Relaxed structures from a DFT study of these cases:
- an O vacancy near the interface of amorphous SiO2 on amorphous InGaZnO4 (model 2)
- an O vacancy with added H near the interface of amorphous SiO2 on amorphous InGaZnO4 (model 2)

They can include metastable forms and reference structures, such as a clean host or a free molecule. Learned potentials proposed many of the starting structures, and made any amorphous part.

A periodic cell (Ga20HIn20O149Si35Zn20, charge +3), relaxed in HSE06:
245
Lattice="11 0 0 0 11 0 0 0 26.7144" pbc="T T T"
O 4.619 3.188 0.016
In 8.203 5.707 0
In 10.9 9.003 -0.003
O 3.414 9.143 0.046
Zn 8.839 1.19 0.126
O 6.802 1.419 0.153
O 7.122 3.908 0.561
Zn 10.582 3.55 0.677
O 6.524 6.855 0.667
Zn 5.696 0.065 0.834
O 9.565 10.53 0.799
O 6.666 9.427 0.879
Ga 2.438 10.531 1.134
Zn 2.637 7.61 1.222
O 9.753 7.891 1.354
O 4.09 0.088 1.819
O 9.414 2.347 1.767
Zn 2.269 2.588 1.763
O 3.904 6.289 1.754
O 1.428 9.192 1.884
O 8.967 5.37 2.003
O 0.886 4.033 2.1
Zn 10.436 0.652 2.192
In 8.422 9.257 2.16
O 1.407 0.911 2.288
Zn 10.702 6.547 2.3
In 7.871 3.486 2.578
In 5.688 6.683 2.583
O 1.472 6.831 2.966
O 3.373 3.328 3.117
In 2.834 5.299 3.259
O 6.567 2.119 3.444
O 7.415 7.707 3.362
O 8.987 10.873 3.415
Ga 4.521 10.335 3.49
O 6.765 5.142 3.664
Ga 8.471 6.083 3.727
Ga 1.641 8.572 3.68
O 6.337 10.287 3.748
O 3.535 8.816 3.792
In 0.159 3.509 3.936
Zn 4.764 2.439 4.095
Zn 1.827 0.76 4.242
Ga 7.428 0.722 4.275
O 9.2 3.992 4.295
O 10.055 6.729 4.347
O 4.439 6.298 4.475
O 3.776 0.656 4.557
O 0.866 9.994 4.687
Zn 6.902 8.724 5.043
O 0.398 1.818 5.08
O 1.552 4.675 5.2
Zn 10.004 10.9 5.181
Ga 5.771 5.222 5.348
O 1.836 7.756 5.55
Ga 3.76 7.753 5.533
O 8.619 1.31 5.599
O 4.594 3.734 5.681
O 8.506 9.494 5.847
O 5.113 9.024 5.993
In 0.244 6.362 6.056
O 6.728 6.799 6.104
Ga 2.827 3.711 6.219
In 8.961 3.29 6.26
O 6.118 1.019 6.36
O 7.04 4.269 6.418
In 4.312 0.044 6.538
Ga 1.149 9.462 6.51
O 2.593 1.909 6.648
O 9.582 5.316 6.891
O 10.993 10.911 7.078
Ga 0.803 1.57 7.161
Ga 7.848 5.861 7.25
O 4.101 6.692 7.152
Zn 7.804 0.498 7.254
Zn 6.091 2.76 7.286
O 2.792 9.723 7.253
O 10.932 8.29 7.411
Ga 9.151 8.859 7.389
Zn 5.709 7.798 7.519
O 10.649 2.983 7.742
O 2.683 4.162 8.032
O 8.032 2.359 8.097
O 1.178 6.218 8.19
O 8.373 7.48 8.311
Ga 3.072 5.999 8.463
O 8.585 10.24 8.527
O 4.307 0.487 8.635
Zn 3.216 2.241 8.694
Zn 0.625 4.434 8.725
O 1.42 1.407 8.989
O 7.211 5.429 8.967
O 5.367 2.943 9.098
O 5.614 8.811 9.092
Ga 9.312 2.893 9.215
Ga 0.726 7.774 9.222
In 3.621 9.556 9.196
Zn 10.348 10.689 9.402
O 2.789 7.606 9.685
Ga 5.853 4.563 9.817
Ga 8.784 6.308 9.809
O 0.957 9.573 9.809
O 9.677 4.572 9.945
O 4.076 5.381 10.068
In 7.385 9.206 10.07
In 5.154 1.13 10.43
O 9.955 1.576 10.368
O 10.455 7.142 10.371
Ga 0.843 2.023 10.574
O 1.219 3.876 10.721
O 3.421 2.333 10.859
O 6.794 0.066 10.988
O 9.273 9.832 11.061
O 7.939 7.312 11.159
O 3.83 10.456 11.189
Ga 3.112 4.183 11.265
Ga 3.653 7.026 11.313
O 6.412 4.597 11.509
Zn 10.694 4.752 11.706
In 1.706 10.042 11.699
In 8.576 0.588 12.016
O 1.204 1.049 12.034
O 5.287 7.655 11.964
O 2.63 5.759 12.296
In 9.653 8.174 12.264
O 2.791 8.335 12.425
In 6.754 6.258 12.738
O 4.118 3.758 12.828
O 7.941 2.326 12.853
Zn 6.071 3.245 12.911
O 10.791 6.423 12.931
In 4.559 9.403 12.923
In 2.981 1.72 12.988
O 5.093 1.433 13.308
O 9.969 4.021 13.293
O 0.47 9.097 13.277
Zn 1.522 7.177 13.397
H 10.375 5.898 13.636
O 8.857 10.462 13.714
O 8.303 7.394 13.796
O 2.49 10.696 13.805
Si 8.59 3.477 13.854
O 7.346 4.532 13.948
In 3.454 5.024 14.261
O 5.232 6.266 14.409
Si 1.215 9.969 14.507
O 5.492 10.191 14.509
O 2.33 2.947 14.569
Si 5.351 0.763 14.797
O 2.26 6.494 15.168
Si 9.495 10.431 15.174
O 0.068 10.876 15.156
O 8.785 2.85 15.368
Si 8.363 7.681 15.374
O 6.571 1.468 15.58
O 1.744 8.962 15.644
O 4.041 1.217 15.692
O 9.345 8.89 15.723
Si 5.447 7.04 15.819
Si 3.086 2.492 15.916
O 6.865 7.794 15.952
O 4.224 8.085 15.978
O 4.004 3.883 16.161
O 9.038 6.385 16.196
Si 2.65 7.749 16.164
O 8.803 0.343 16.292
Si 8.021 1.733 16.253
O 5.363 5.96 17.023
O 2.097 2.28 17.125
Si 4.727 4.562 17.472
Si 9.195 5.811 17.634
O 2.375 7.506 17.722
O 7.974 2.193 17.819
O 5.861 3.576 17.988
O 8.212 4.755 18.174
O 0.268 0.879 18.359
O 10.335 6.34 18.54
Si 1.557 1.86 18.566
Si 7.326 3.418 18.612
O 3.609 4.748 18.593
O 1.119 3.223 19.319
Si 2.565 7.896 19.285
O 2.725 1.076 19.382
O 9.728 9.753 19.409
O 2.978 9.43 19.512
Si 10.633 0.098 19.627
O 3.666 6.956 19.982
O 1.157 7.544 19.989
Si 3.805 5.358 20.093
Si 10.864 6.629 20.104
O 7.278 3.422 20.212
Si 2.5 10.758 20.315
O 9.726 1.162 20.459
O 0.909 10.656 20.533
O 5.293 5.077 20.583
Si 1.221 3.965 20.749
O 0.126 5.18 20.75
O 9.717 7.505 20.799
Si 9.226 9.049 20.813
O 2.669 4.652 20.987
O 7.634 9.088 21.1
Si 6.412 4.222 21.358
O 3.211 10.924 21.738
Si 9.274 0.652 21.934
O 1 2.823 21.86
O 9.783 10.071 21.982
O 7.662 0.568 22.073
O 7.325 5.247 22.171
O 5.644 3.158 22.284
O 5.52 9.925 22.316
Si 7.11 10.04 22.331
Si 4.242 10.672 22.944
O 9.95 1.612 23.03
Si 0.407 2.287 23.255
O 8.567 7.335 23.34
O 9.552 4.981 23.427
Si 8.132 5.773 23.474
O 4.755 1.053 23.599
Si 5.142 2.605 23.694
O 7.708 9.69 23.802
O 1.287 1.216 24.111
O 3.596 9.791 24.13
O 3.788 3.349 24.245
O 0.443 3.519 24.28
O 0.833 6.038 24.331
Si 8.722 8.561 24.384
Si 10.691 4.908 24.538
O 6.307 2.853 24.795
O 7.384 5.517 24.85
O 3.153 7.294 24.835
O 10.191 8.995 24.798
Si 3.863 8.686 25.273
Si 1.963 6.377 25.43
O 5.466 8.436 25.387
Si 1.071 1.304 25.721
Si 3.325 3.532 25.774
O 8.039 8.062 25.806
O 2.619 4.961 25.99
O 10.108 4.923 26.071
O 10.652 1.881 26.215
O 2.255 2.368 26.353
Si 6.213 2.894 26.41
O 1.361 10.852 26.371
Si 6.588 8.214 26.501
O 1.242 7.188 26.631

A periodic cell (Ga20HIn20O149Si35Zn20, charge +2, net moment 1 μB), relaxed in HSE06:
245
Lattice="11 0 0 0 11 0 0 0 26.7144" pbc="T T T"
O 6.96 1.464 0.132
In 8.357 5.764 0.067
O 3.538 9.09 0.147
In 10.998 9.057 0.072
Zn 9.018 1.178 0.19
O 7.232 3.953 0.532
Zn 10.713 3.55 0.58
O 6.715 6.917 0.749
Zn 5.862 0.16 0.905
O 6.772 9.48 0.927
O 9.733 10.573 0.974
Ga 2.542 10.559 1.082
Zn 2.683 7.605 1.221
O 9.764 7.859 1.325
Zn 2.344 2.592 1.686
O 3.954 6.277 1.718
O 4.222 0.065 1.786
O 9.528 2.437 1.773
O 1.453 9.21 1.801
O 0.992 4.109 2.006
O 1.618 0.886 2.139
O 9.047 5.352 2.074
In 8.488 9.231 2.229
Zn 10.703 6.549 2.323
Zn 10.554 0.746 2.394
In 7.879 3.449 2.558
In 5.72 6.671 2.584
O 3.456 3.341 3.016
O 1.468 6.852 2.956
In 2.812 5.27 3.163
O 6.585 2.028 3.342
Ga 4.526 10.27 3.443
O 7.44 7.655 3.454
O 8.899 10.791 3.519
O 6.732 5.084 3.632
Ga 1.602 8.609 3.611
In 0.019 3.584 3.738
O 3.495 8.769 3.733
Ga 8.47 6.005 3.796
O 6.31 10.193 3.795
Zn 4.79 2.39 3.985
Zn 1.878 0.811 4.209
O 0.124 1.631 4.229
Ga 7.347 0.664 4.34
O 9.126 4.061 4.366
O 4.395 6.252 4.439
O 10.029 6.738 4.426
O 3.815 0.629 4.471
O 0.889 9.996 4.62
Zn 10.057 0.1 5.11
O 1.482 4.622 5.068
Zn 6.847 8.694 5.11
Ga 5.713 5.143 5.296
Ga 3.664 7.709 5.451
O 8.562 1.322 5.601
O 4.555 3.637 5.599
O 1.732 7.767 5.575
In 0.24 6.279 6.045
O 4.969 8.998 5.981
Ga 2.732 3.575 6.051
O 6.603 6.737 6.13
O 6.084 0.973 6.242
O 8.233 9.576 6.175
O 2.305 1.78 6.277
In 8.961 3.213 6.34
O 7.03 4.24 6.386
In 4.246 0.054 6.464
Ga 1.054 9.454 6.461
O 10.919 10.932 6.907
O 9.539 5.281 7.064
O 3.875 6.704 7.079
Zn 7.759 0.362 7.216
Zn 6.058 2.715 7.184
Ga 7.733 5.811 7.271
O 2.64 9.899 7.267
Ga 0.807 1.46 7.362
O 10.77 2.959 7.398
Zn 5.508 7.725 7.466
O 10.866 8.353 7.566
Ga 9.055 8.867 7.606
O 2.728 4.049 7.826
O 7.963 2.222 8.085
O 1.012 6.066 8.216
Ga 2.884 5.83 8.299
O 8.308 7.358 8.328
O 4.336 0.625 8.56
Zn 10.821 4.503 8.558
Zn 3.208 2.441 8.799
O 8.304 10.103 8.848
O 5.33 3.13 8.935
O 7.045 5.37 9.016
O 5.358 8.722 9.031
O 1.535 1.375 9.063
In 3.519 9.704 9.13
Ga 0.535 7.699 9.271
Ga 8.503 2.644 9.749
O 2.392 7.896 9.721
Ga 5.527 4.718 9.818
O 3.959 5.739 9.848
Ga 8.616 6.151 9.796
O 9.343 4.335 10.062
Zn 9.659 10.651 10.139
In 6.955 9.066 10.225
In 5.233 1.396 10.279
O 9.868 1.536 10.283
O 10.323 6.801 10.378
O 0.024 9.284 10.413
Ga 0.646 1.939 10.535
O 3.614 2.65 10.762
O 7.193 2.041 10.986
O 0.95 3.725 10.983
O 3.352 10.521 11.031
Ga 3.494 7.11 11.147
O 7.821 7.266 11.084
O 5.921 10.647 11.278
Ga 2.692 3.915 11.643
O 5.917 4.856 11.666
O 8.543 9.851 11.693
In 1.492 9.96 11.683
O 5.138 7.92 11.798
Zn 10.339 4.377 11.945
O 0.911 0.931 12.028
In 9.669 8.046 12.043
O 2.846 5.684 12.302
Zn 6.769 3.38 12.434
In 7.413 0.406 12.501
O 2.661 8.277 12.451
In 6.519 6.611 12.598
In 4.365 9.72 12.693
O 8.611 3.654 12.94
O 10.699 6.115 12.981
Zn 1.475 6.972 13.317
O 2.947 3.288 13.371
O 0.271 8.877 13.363
O 6.241 1.931 13.576
O 8.229 7.355 13.686
In 1.53 1.757 13.816
O 10.833 3.003 13.778
H 10.29 5.983 13.845
O 2.317 10.582 13.832
O 8.978 1.008 13.949
Si 9.302 2.732 14.071
O 5.712 10.555 14.097
In 3.522 4.99 14.302
O 5.334 6.154 14.342
Si 1.09 9.755 14.492
Si 5.687 1.029 14.817
O 8.787 9.511 15.007
O 0.075 10.907 15.017
O 2.244 6.422 15.155
Si 8.242 7.984 15.184
Si 9.479 10.943 15.173
O 4.227 1.425 15.35
O 8.645 2.994 15.53
O 4.119 8.169 15.587
O 1.804 2.382 15.706
Si 5.375 7.149 15.661
O 6.716 8.008 15.711
O 1.527 8.841 15.723
O 6.692 1.246 16.076
Si 2.623 7.724 16.089
Si 3.272 2.369 16.25
O 4 3.922 16.19
O 9.129 7.119 16.204
O 9.136 0.628 16.57
Si 8.096 1.872 16.594
O 5.183 6.159 16.906
Si 9.551 5.899 17.233
Si 4.743 4.713 17.464
O 2.638 7.574 17.67
O 3.24 1.984 17.79
O 6.019 3.884 17.911
O 8.264 5.189 17.934
O 8.124 2.512 18.052
O 10.471 6.551 18.373
O 0.796 0.86 18.481
Si 7.5 3.909 18.575
O 3.704 4.877 18.649
Si 2.063 1.835 18.891
Si 2.694 7.997 19.242
O 1.462 3.271 19.312
O 9.903 9.851 19.347
O 3.083 9.541 19.476
Si 10.903 0.12 19.637
Si 10.95 6.721 19.913
O 1.281 7.614 19.887
O 3.797 7.109 19.989
O 2.916 1.147 20.08
Si 3.885 5.516 20.144
O 7.483 3.919 20.174
O 9.983 1.23 20.396
O 0.202 5.25 20.549
Si 2.608 10.645 20.581
Si 1.332 4.095 20.704
O 5.352 5.26 20.667
O 9.861 7.586 20.729
Si 9.367 9.12 20.742
O 1.013 10.529 20.662
O 2.733 4.845 21.038
O 7.771 9.155 21.041
Si 6.558 4.496 21.386
Si 9.414 0.736 21.843
O 1.05 2.987 21.835
O 7.796 0.652 21.934
O 9.875 10.147 21.934
O 3.227 10.468 22.026
O 5.905 3.309 22.25
O 7.367 5.552 22.254
O 5.7 9.958 22.347
Si 7.286 10.123 22.279
O 10.038 1.7 22.966
Si 4.44 10.667 23.046
Si 0.485 2.386 23.212
O 4.868 1.181 23.364
O 9.625 5.08 23.423
O 8.78 7.489 23.401
Si 8.259 5.958 23.532
Si 5.317 2.698 23.604
O 7.876 9.845 23.771
O 1.385 1.302 24.027
O 3.967 3.438 24.169
O 0.496 3.581 24.277
O 0.936 6.098 24.283
Si 8.87 8.737 24.423
O 3.961 10 24.423
Si 10.78 4.989 24.518
O 6.462 2.866 24.747
O 3.21 7.432 24.778
O 7.531 5.684 24.915
O 10.318 9.207 24.87
Si 2.068 6.449 25.377
Si 4.017 8.709 25.373
O 5.585 8.322 25.463
Si 1.217 1.329 25.65
Si 3.469 3.595 25.694
O 8.166 8.235 25.824
O 2.778 5.037 25.891
O 10.225 4.991 26.062
O 10.793 1.874 26.192
O 2.379 2.443 26.247
O 1.557 10.875 26.249
Si 6.353 2.926 26.361
O 1.323 7.2 26.597
Si 6.735 8.26 26.556
O 4.755 3.224 26.656

A periodic cell (Ga20HIn20O149Si35Zn20, charge +1), relaxed in HSE06:
245
Lattice="11 0 0 0 11 0 0 0 26.7144" pbc="T T T"
In 8.339 5.667 0.036
O 6.945 1.387 0.128
In 10.99 9.04 0.056
O 3.523 9.058 0.111
Zn 9 1.142 0.197
O 7.222 3.879 0.521
Zn 10.708 3.496 0.608
O 6.739 6.857 0.738
Zn 5.857 0.071 0.897
O 6.808 9.418 0.907
O 9.742 10.552 0.978
Ga 2.543 10.526 1.087
Zn 2.677 7.572 1.209
O 9.793 7.862 1.346
Zn 2.337 2.596 1.711
O 3.988 6.287 1.728
O 4.225 0.019 1.791
O 9.497 2.392 1.752
O 1.468 9.177 1.805
O 0.974 4.088 2.02
O 1.628 0.872 2.129
O 9.052 5.335 2.059
Zn 10.74 6.527 2.303
In 8.519 9.24 2.254
Zn 10.554 0.759 2.412
In 7.908 3.448 2.586
In 5.759 6.68 2.595
O 3.484 3.36 3.001
O 1.504 6.839 2.959
In 2.88 5.295 3.215
O 6.608 2.06 3.4
O 7.479 7.669 3.461
Ga 4.555 10.295 3.481
O 8.937 10.831 3.531
Ga 1.63 8.603 3.628
O 6.774 5.103 3.661
In 0.098 3.637 3.83
Ga 8.512 6.009 3.8
O 3.522 8.796 3.751
O 6.349 10.226 3.787
Zn 4.81 2.442 4.026
Zn 1.911 0.813 4.191
O 0.181 1.663 4.242
Ga 7.379 0.691 4.386
O 9.169 4.064 4.384
O 4.46 6.303 4.441
O 10.084 6.715 4.423
O 3.84 0.666 4.492
O 0.916 10.021 4.617
Zn 10.096 0.137 5.141
O 1.547 4.671 5.113
Zn 6.879 8.718 5.121
Ga 5.758 5.19 5.342
Ga 3.717 7.761 5.465
O 8.607 1.354 5.648
O 4.581 3.704 5.608
O 1.781 7.809 5.57
O 5.019 9.061 5.99
In 0.266 6.359 6.105
O 8.305 9.59 6.121
Ga 2.789 3.663 6.155
O 6.65 6.77 6.18
O 6.136 1.017 6.279
O 2.408 1.852 6.361
In 9.012 3.257 6.386
O 7.063 4.269 6.428
In 4.269 0.15 6.518
Ga 1.104 9.512 6.467
O 0.003 0.007 6.924
O 9.571 5.321 7.111
O 3.94 6.738 7.058
Zn 7.811 0.408 7.265
Zn 6.144 2.741 7.281
Ga 7.761 5.831 7.341
O 2.689 9.947 7.287
Ga 0.895 1.519 7.419
O 10.854 3.026 7.406
Zn 5.538 7.793 7.497
O 10.895 8.384 7.509
Ga 9.076 8.883 7.581
O 2.802 4.169 7.915
O 8.037 2.31 8.145
O 1.039 6.139 8.223
Ga 2.948 5.997 8.378
O 8.32 7.41 8.372
O 4.402 0.684 8.616
Zn 10.921 4.557 8.584
O 8.358 10.158 8.784
Zn 3.307 2.545 8.874
O 5.414 3.131 9.033
O 1.619 1.492 9.125
O 7.185 5.327 9.091
O 5.414 8.773 9.08
In 3.558 9.767 9.171
Ga 0.644 7.849 9.271
O 2.553 7.815 9.567
Ga 8.556 2.753 9.823
O 4.146 5.803 9.839
Ga 5.652 4.716 9.932
Ga 8.711 6.239 9.854
Zn 9.8 10.683 10.002
O 9.931 1.594 10.218
O 9.454 4.439 10.201
O 0.389 9.571 10.167
In 7.03 9.075 10.274
In 5.268 1.434 10.418
O 10.383 7.057 10.399
Ga 0.667 2.053 10.554
O 3.676 2.72 10.859
O 1 3.842 10.974
Ga 3.686 7.138 11.126
O 3.463 10.643 11.051
O 7.339 2.231 11.151
O 7.878 7.253 11.163
O 6.068 10.717 11.31
O 8.681 9.879 11.516
Ga 2.722 3.967 11.701
In 1.565 10.193 11.75
O 5.97 4.82 11.762
O 5.276 7.917 11.888
Zn 10.47 4.585 11.976
O 0.861 1.155 12.143
In 9.654 8.142 12.163
O 2.957 5.75 12.273
O 2.711 8.347 12.251
In 7.586 0.484 12.481
Zn 6.937 3.472 12.745
In 6.677 6.518 12.744
In 4.406 9.717 12.716
O 10.764 6.323 12.967
Zn 1.569 7.14 13.203
O 0.316 9.009 13.342
O 2.616 3.463 13.471
O 6.206 1.901 13.555
O 8.107 4.775 13.687
O 8.202 7.677 13.734
O 10.386 3.609 13.814
O 2.402 10.536 13.779
O 8.927 0.644 13.932
In 0.969 2.149 13.919
H 10.454 6.174 13.868
O 5.598 10.518 14.165
In 3.511 5.096 14.293
O 5.328 6.199 14.416
Si 1.138 9.871 14.502
Si 5.611 1.013 14.784
Si 9.149 4.137 14.802
O 0.148 0.052 15.026
O 2.201 6.547 15.056
O 4.151 1.554 15.233
Si 9.515 10.936 15.217
Si 8.248 8.045 15.31
O 9.044 9.42 15.435
O 8.336 2.951 15.529
O 4.12 8.212 15.618
Si 5.369 7.185 15.735
O 1.635 2.465 15.761
O 6.715 8.033 15.837
O 1.53 8.949 15.759
O 6.575 1.113 16.093
Si 2.602 7.79 16.051
Si 3.162 2.409 16.16
O 3.85 3.988 16.178
O 9.059 6.995 16.198
O 9.158 0.707 16.58
Si 7.962 1.781 16.579
Si 9.384 5.568 16.885
O 5.128 6.17 16.965
Si 4.627 4.72 17.463
O 2.637 7.474 17.606
O 3.182 1.91 17.676
O 8.144 4.997 17.772
O 5.853 3.813 17.894
O 10.507 5.935 18.018
O 7.927 2.367 18.075
O 0.771 0.709 18.388
Si 7.348 3.8 18.517
O 3.601 4.846 18.668
Si 2.028 1.702 18.785
O 1.399 3.114 19.242
Si 2.533 7.861 19.176
O 9.876 9.714 19.195
O 2.95 9.392 19.437
Si 10.863 10.98 19.534
Si 10.79 6.43 19.559
O 1.04 7.448 19.583
O 2.899 1.01 19.96
O 7.353 3.929 20.113
O 3.537 7.004 20.084
Si 3.739 5.419 20.188
O 9.929 1.063 20.311
O 9.628 7.335 20.264
O 0.095 5.08 20.418
Si 9.273 8.905 20.516
Si 2.551 10.539 20.519
Si 1.219 3.927 20.63
O 0.955 10.449 20.617
O 5.204 5.222 20.753
O 7.688 8.973 20.902
O 2.606 4.666 21.039
Si 6.471 4.46 21.368
Si 9.399 0.501 21.744
O 7.78 0.462 21.829
O 0.925 2.815 21.758
O 9.809 9.882 21.759
O 3.198 10.407 21.962
O 5.893 3.235 22.239
O 7.32 5.496 22.228
Si 7.252 9.942 22.165
O 5.661 9.828 22.264
O 10.034 1.413 22.91
Si 4.424 10.567 22.977
Si 0.425 2.212 23.16
O 4.883 1.074 23.312
O 9.591 4.957 23.386
O 8.841 7.371 23.36
Si 8.246 5.865 23.495
Si 5.31 2.595 23.583
O 7.847 9.678 23.66
O 1.369 1.198 24.018
O 3.955 3.323 24.155
O 0.418 3.437 24.195
O 0.925 5.963 24.283
Si 8.877 8.637 24.365
O 3.948 9.89 24.351
Si 10.751 4.861 24.479
O 6.446 2.768 24.737
O 3.196 7.346 24.78
O 10.3 9.159 24.839
O 7.515 5.613 24.881
Si 2.05 6.358 25.376
Si 4.007 8.636 25.351
O 5.578 8.261 25.471
Si 1.198 1.267 25.642
Si 3.462 3.507 25.679
O 8.167 8.151 25.772
O 2.78 4.954 25.881
O 10.199 4.878 26.026
O 10.782 1.823 26.188
O 2.364 2.373 26.23
O 1.533 10.814 26.256
Si 6.343 2.846 26.355
Si 6.755 8.197 26.539
O 4.745 3.148 26.645
O 1.31 7.126 26.59

A periodic cell (Ga20HIn20O149Si35Zn20, charge +1), relaxed in HSE06:
245
Lattice="11 0 0 0 11 0 0 0 26.7144" pbc="T T T"
In 10.987 9.024 0.032
O 6.955 1.421 0.12
In 8.367 5.724 0.08
O 3.503 9.033 0.097
Zn 9.011 1.134 0.192
O 7.216 3.911 0.536
Zn 10.715 3.495 0.596
O 6.714 6.881 0.741
Zn 5.865 0.108 0.879
O 6.784 9.436 0.904
O 9.742 10.529 0.965
Ga 2.543 10.498 1.076
Zn 2.676 7.537 1.194
O 9.764 7.816 1.29
Zn 2.35 2.549 1.704
O 3.981 6.248 1.727
O 9.517 2.378 1.754
O 1.473 9.148 1.803
O 4.236 10.993 1.771
O 1.001 4.051 2.009
O 1.645 0.832 2.135
O 9.072 5.315 2.065
In 8.504 9.208 2.223
Zn 10.734 6.55 2.321
Zn 10.574 0.717 2.398
In 7.907 3.419 2.564
In 5.748 6.649 2.598
O 3.492 3.304 3.004
O 1.512 6.813 2.951
In 2.864 5.239 3.192
O 6.63 2.001 3.372
O 7.485 7.627 3.443
Ga 4.583 10.242 3.442
O 8.952 10.771 3.517
O 6.775 5.061 3.646
Ga 1.694 8.57 3.619
O 3.584 8.728 3.734
In 0.086 3.576 3.792
Ga 8.516 5.973 3.796
O 6.371 10.17 3.792
Zn 4.832 2.371 3.998
Zn 1.939 0.794 4.224
O 0.174 1.606 4.214
Ga 7.401 0.64 4.373
O 9.168 4.04 4.362
O 10.091 6.708 4.394
O 3.888 0.594 4.487
O 4.454 6.227 4.46
O 0.973 9.972 4.62
Zn 10.113 0.067 5.116
O 1.56 4.62 5.066
Zn 6.916 8.666 5.113
Ga 5.772 5.118 5.325
Ga 3.759 7.675 5.498
O 8.634 1.309 5.62
O 4.612 3.62 5.584
O 1.847 7.752 5.565
In 0.304 6.327 6.046
O 5.054 8.974 6.007
Ga 2.801 3.571 6.072
O 6.678 6.723 6.133
O 8.334 9.554 6.116
O 2.368 1.77 6.244
O 6.18 0.954 6.274
In 9.011 3.215 6.346
O 7.076 4.223 6.432
In 4.34 0.031 6.495
Ga 1.151 9.468 6.461
O 0.007 10.937 6.903
O 9.586 5.313 7.031
O 4.009 6.664 7.141
Zn 7.87 0.371 7.258
Zn 6.175 2.674 7.271
O 10.873 3.004 7.293
Ga 7.786 5.808 7.302
O 2.734 9.871 7.299
Ga 0.878 1.481 7.351
Zn 5.618 7.731 7.519
O 10.943 8.309 7.46
Ga 9.141 8.859 7.562
O 2.856 4.026 7.842
O 8.092 2.257 8.139
O 1.118 6.075 8.163
O 8.342 7.399 8.339
Ga 2.983 5.812 8.366
Zn 10.894 4.537 8.467
O 4.46 0.602 8.593
Zn 3.34 2.384 8.794
O 8.452 10.133 8.785
O 1.601 1.45 9.037
O 5.483 3.069 9.031
O 7.106 5.408 9.053
O 5.509 8.748 9.079
Ga 0.703 7.771 9.219
In 3.627 9.689 9.177
O 2.615 7.752 9.656
Ga 8.64 2.712 9.815
Ga 8.696 6.221 9.814
Ga 5.678 4.655 9.92
O 9.494 4.43 10.009
O 3.944 5.476 10.002
Zn 9.912 10.654 9.996
O 0.465 9.488 10.071
O 10.018 1.575 10.255
O 10.448 6.895 10.275
In 7.143 9.056 10.259
In 5.344 1.375 10.402
Ga 0.77 2.1 10.516
O 3.639 2.516 10.761
O 1.189 3.891 10.866
O 7.401 2.222 11.147
O 3.514 10.534 11.075
Ga 3.579 7.123 11.226
O 7.93 7.22 11.183
O 6.172 10.674 11.341
Ga 3.014 4.104 11.425
Zn 10.902 5.204 11.466
O 8.791 9.837 11.528
O 5.95 4.778 11.742
In 1.573 10.07 11.717
O 5.245 7.806 11.846
O 1.063 1.111 12.019
O 2.823 5.786 12.319
In 9.643 8.063 12.326
In 7.754 0.502 12.441
O 2.708 8.366 12.451
In 4.52 9.624 12.689
Zn 6.878 3.439 12.786
In 6.692 6.469 12.781
O 10.751 6.417 12.911
O 3.345 3.422 13.168
Zn 1.453 7.11 13.346
O 0.276 9.217 13.309
In 2.148 1.784 13.588
O 6.275 1.788 13.552
O 7.877 4.862 13.768
O 8.084 7.771 13.798
O 9.066 0.857 13.917
O 2.355 10.693 13.892
H 9.914 2.61 14.037
O 10.127 3.553 14.148
O 5.496 10.467 14.243
In 3.534 5.107 14.267
O 5.294 6.29 14.44
Si 1.069 9.945 14.554
Si 5.622 0.969 14.803
Si 8.902 4.313 14.944
O 2.219 6.466 15.135
O 4.162 1.603 15.21
O 0.127 0.026 15.261
Si 9.513 0.094 15.255
O 1.821 2.732 15.342
Si 8.143 8.201 15.361
O 8.847 9.633 15.392
O 7.989 3.164 15.662
O 4.049 8.255 15.662
O 1.475 8.872 15.675
Si 5.319 7.263 15.765
O 6.618 8.168 15.895
O 6.524 1.087 16.15
Si 3.187 2.541 16.119
Si 2.556 7.762 16.073
O 3.929 4.052 16.212
O 8.952 7.212 16.33
O 9.12 0.929 16.568
Si 7.843 1.895 16.646
Si 9.255 5.742 16.941
O 5.127 6.253 17.013
Si 4.623 4.814 17.517
O 2.979 1.961 17.573
O 2.56 7.517 17.644
O 8.08 5.122 17.894
O 5.809 3.898 18.022
O 10.448 6.032 18.03
O 7.847 2.433 18.164
O 0.656 0.766 18.387
Si 7.317 3.888 18.606
O 3.543 4.92 18.679
Si 1.913 1.755 18.759
O 1.318 3.17 19.237
Si 2.475 7.905 19.21
O 9.815 9.754 19.213
O 2.895 9.437 19.462
Si 10.783 0.031 19.551
Si 10.733 6.485 19.58
O 0.985 7.499 19.639
O 2.844 1.064 19.885
O 3.484 7.052 20.122
O 7.346 3.998 20.202
Si 3.681 5.464 20.212
O 9.846 1.105 20.333
O 9.567 7.377 20.294
O 0.028 5.123 20.427
Si 9.215 8.944 20.533
Si 2.5 10.615 20.507
Si 1.151 3.97 20.635
O 0.903 10.536 20.625
O 5.141 5.247 20.787
O 7.631 9.015 20.915
O 2.54 4.702 21.046
Si 6.41 4.502 21.421
Si 9.338 0.536 21.77
O 0.868 2.841 21.753
O 9.757 9.919 21.773
O 7.72 0.497 21.866
O 3.162 10.536 21.947
O 5.839 3.243 22.249
Si 7.194 9.973 22.182
O 7.221 5.538 22.317
O 5.604 9.85 22.27
O 9.994 1.434 22.934
Si 4.377 10.6 22.985
Si 0.391 2.227 23.161
O 4.877 1.078 23.387
O 9.546 4.976 23.403
O 8.809 7.394 23.372
Si 8.208 5.894 23.538
Si 5.289 2.612 23.607
O 7.798 9.699 23.671
O 1.35 1.213 24.007
O 3.932 3.339 24.168
O 0.387 3.449 24.198
O 0.901 5.968 24.27
O 3.873 9.873 24.324
Si 8.844 8.668 24.367
Si 10.722 4.872 24.48
O 6.438 2.819 24.743
O 3.19 7.321 24.767
O 10.274 9.188 24.826
O 7.514 5.655 24.943
Si 3.982 8.627 25.33
Si 2.03 6.352 25.362
O 5.56 8.286 25.45
Si 1.193 1.259 25.633
Si 3.447 3.512 25.693
O 8.144 8.193 25.78
O 2.744 4.949 25.892
O 10.197 4.888 26.035
O 10.781 1.817 26.185
O 2.363 2.358 26.232
O 1.528 10.804 26.245
Si 6.343 2.884 26.361
Si 6.726 8.215 26.533
O 1.298 7.133 26.572
O 4.738 3.163 26.654
